Relaxed structures: Im-3m Na(100) on R-3m CuFeO2(01-12)

4 cells of Na(100) on 2 of CuFeO2(01-12), with [01-1] along [2-1-10]; the film is strained by +1.5% and +1.4% in the plane and −1.4% along its normal. The learned potential PET-MAD placed the film on the substrate, for up to three pairs of terminations. DFT then relaxed up to 6 Å on each side of the interface, with the rest of the substrate held and the rest of the film rigid, and the same atoms of each slab alone.

The interface (Cu36Fe36Na24O72), relaxed in r2SCAN+rVV10:
168
Lattice="6.0033 0 0 0 11.9999 0 0 0 46.08" pbc="T T F"
O 1.499 4.728 6.713
O 4.501 4.728 6.713
O 1.498 10.728 6.712
O 4.5 10.728 6.712
Cu 1.502 2.951 7.273
Cu 4.503 2.951 7.273
Fe 3 5.736 7.281
Fe 6.002 5.736 7.281
Cu 1.501 8.951 7.273
Cu 4.503 8.951 7.273
Fe 3 11.736 7.281
Fe 6.001 11.736 7.281
O 1.503 1.114 7.643
O 4.504 1.114 7.643
O 1.502 7.114 7.643
O 4.504 7.114 7.643
O 0 5.502 9.191
O 3.002 5.502 9.191
O 0 11.503 9.192
O 3.002 11.503 9.192
Fe 1.5 0.735 9.615
Fe 4.502 0.735 9.615
Fe 1.5 6.735 9.615
Fe 4.502 6.735 9.615
Cu 0.003 3.718 9.685
Cu 3.004 3.718 9.685
Cu 0.003 9.719 9.684
Cu 3.004 9.719 9.684
O 0.001 1.932 10.149
O 3.002 1.932 10.149
O 0.001 7.932 10.149
O 3.002 7.932 10.149
O 1.501 0.239 11.54
O 4.503 0.239 11.54
O 1.501 6.239 11.54
O 4.503 6.239 11.54
Fe 0 1.495 12.066
Fe 3.002 1.495 12.066
Cu 1.501 4.495 12.066
Cu 4.503 4.495 12.066
Fe 0 7.495 12.066
Fe 3.002 7.495 12.066
Cu 1.501 10.495 12.066
Cu 4.503 10.495 12.066
O 1.501 2.751 12.592
O 4.503 2.751 12.592
O 1.501 8.751 12.592
O 4.503 8.751 12.592
O 0 0.99 14.028
O 3.002 0.99 14.028
O 0 6.99 14.028
O 3.002 6.99 14.028
Fe 1.501 2.246 14.555
Fe 4.503 2.246 14.555
Cu 0 5.246 14.555
Cu 3.002 5.246 14.555
Fe 1.501 8.246 14.555
Fe 4.503 8.246 14.555
Cu 0 11.246 14.555
Cu 3.002 11.246 14.555
O 0 3.502 15.081
O 3.002 3.502 15.081
O 0 9.502 15.081
O 3.002 9.502 15.081
O 1.501 1.741 16.517
O 4.503 1.741 16.517
O 1.501 7.741 16.517
O 4.503 7.741 16.517
Fe 0 2.997 17.043
Fe 3.002 2.997 17.043
Cu 1.501 5.997 17.043
Cu 4.503 5.997 17.043
Fe 0 8.997 17.043
Fe 3.002 8.997 17.043
Cu 1.501 11.996 17.043
Cu 4.503 11.996 17.043
O 1.501 4.252 17.57
O 4.503 4.252 17.57
O 1.501 10.252 17.57
O 4.503 10.252 17.57
O 0 2.492 19.006
O 3.002 2.492 19.006
O 0 8.492 19.006
O 3.002 8.492 19.006
Cu 0 0.748 19.532
Cu 3.002 0.748 19.532
Fe 1.501 3.748 19.532
Fe 4.503 3.748 19.532
Cu 0 6.747 19.532
Cu 3.002 6.747 19.532
Fe 1.501 9.747 19.532
Fe 4.503 9.747 19.532
O 0 5.003 20.058
O 3.002 5.003 20.058
O 0 11.003 20.058
O 3.002 11.003 20.058
O 1.501 3.243 21.495
O 4.503 3.243 21.495
O 1.501 9.243 21.495
O 4.503 9.243 21.495
Cu 1.501 1.498 22.021
Cu 4.503 1.498 22.021
Fe 0 4.498 22.021
Fe 3.002 4.498 22.021
Cu 1.501 7.498 22.021
Cu 4.503 7.498 22.021
Fe 0 10.498 22.021
Fe 3.002 10.498 22.021
O 1.498 5.752 22.551
O 4.505 5.752 22.551
O 1.498 11.752 22.551
O 4.505 11.752 22.551
O 3.001 3.97 23.999
O 6.003 3.989 23.999
O 3.001 9.97 23.999
O 6.002 9.988 23.999
Cu 3.001 2.226 24.441
Cu 3.001 8.226 24.441
Cu 6.002 2.25 24.49
Fe 1.52 5.21 24.523
Fe 4.481 5.21 24.523
Cu 6.002 8.249 24.49
Fe 1.52 11.21 24.523
Fe 4.481 11.21 24.523
O 3.001 0.494 24.949
O 3.001 6.495 24.95
O 6.002 0.508 24.993
O 6.002 6.508 24.993
O 1.515 4.79 26.602
O 4.487 4.789 26.602
O 1.515 10.79 26.602
O 4.487 10.788 26.602
Cu 1.397 2.96 26.826
Cu 4.605 2.957 26.823
Cu 1.397 8.96 26.826
Cu 4.606 8.957 26.822
Fe 6.002 0.064 26.87
Fe 3 0.358 26.922
Fe 6.002 6.063 26.87
Fe 3.001 6.358 26.922
O 1.429 1.279 27.605
O 4.571 1.277 27.607
O 1.43 7.279 27.605
O 4.572 7.277 27.606
Na 3.01 4.187 28.738
Na 3.013 10.186 28.735
Na 0.001 1.833 29.254
Na 0.002 7.832 29.254
Na 3.01 1.262 31.043
Na 3.01 7.265 31.045
Na 0.015 4.643 31.259
Na 0.018 10.642 31.258
Na 0.013 1.55 33.238
Na 3.018 4.339 33.162
Na 0.013 7.55 33.239
Na 3.02 10.34 33.163
Na 3.017 1.448 35.5
Na 0.015 4.448 35.5
Na 3.017 7.447 35.5
Na 0.015 10.447 35.5
Na 0.004 1.433 37.553
Na 3.005 4.433 37.553
Na 0.004 7.433 37.553
Na 3.005 10.433 37.553
Na 3.005 1.437 39.614
Na 0.004 4.437 39.614
Na 3.005 7.437 39.614
Na 0.004 10.437 39.614

The strained slab of Im-3m Na(100) alone (Na24), relaxed in r2SCAN+rVV10:
24
Lattice="6.0033 0 0 0 11.9999 0 0 0 24" pbc="T T F"
Na 0.021 1.453 6.64
Na 3.023 4.453 6.64
Na 0.021 7.453 6.64
Na 3.023 10.453 6.64
Na 3.022 1.454 8.778
Na 0.02 4.454 8.778
Na 3.022 7.453 8.778
Na 0.02 10.453 8.778
Na 0.02 1.453 10.88
Na 3.022 4.453 10.88
Na 0.02 7.453 10.88
Na 3.022 10.453 10.88
Na 3.022 1.453 13.031
Na 0.02 4.453 13.031
Na 3.022 7.453 13.031
Na 0.02 10.453 13.031
Na 0.008 1.438 15.084
Na 3.01 4.438 15.084
Na 0.008 7.438 15.084
Na 3.01 10.438 15.084
Na 3.01 1.442 17.144
Na 0.009 4.442 17.144
Na 3.01 7.442 17.144
Na 0.009 10.442 17.144
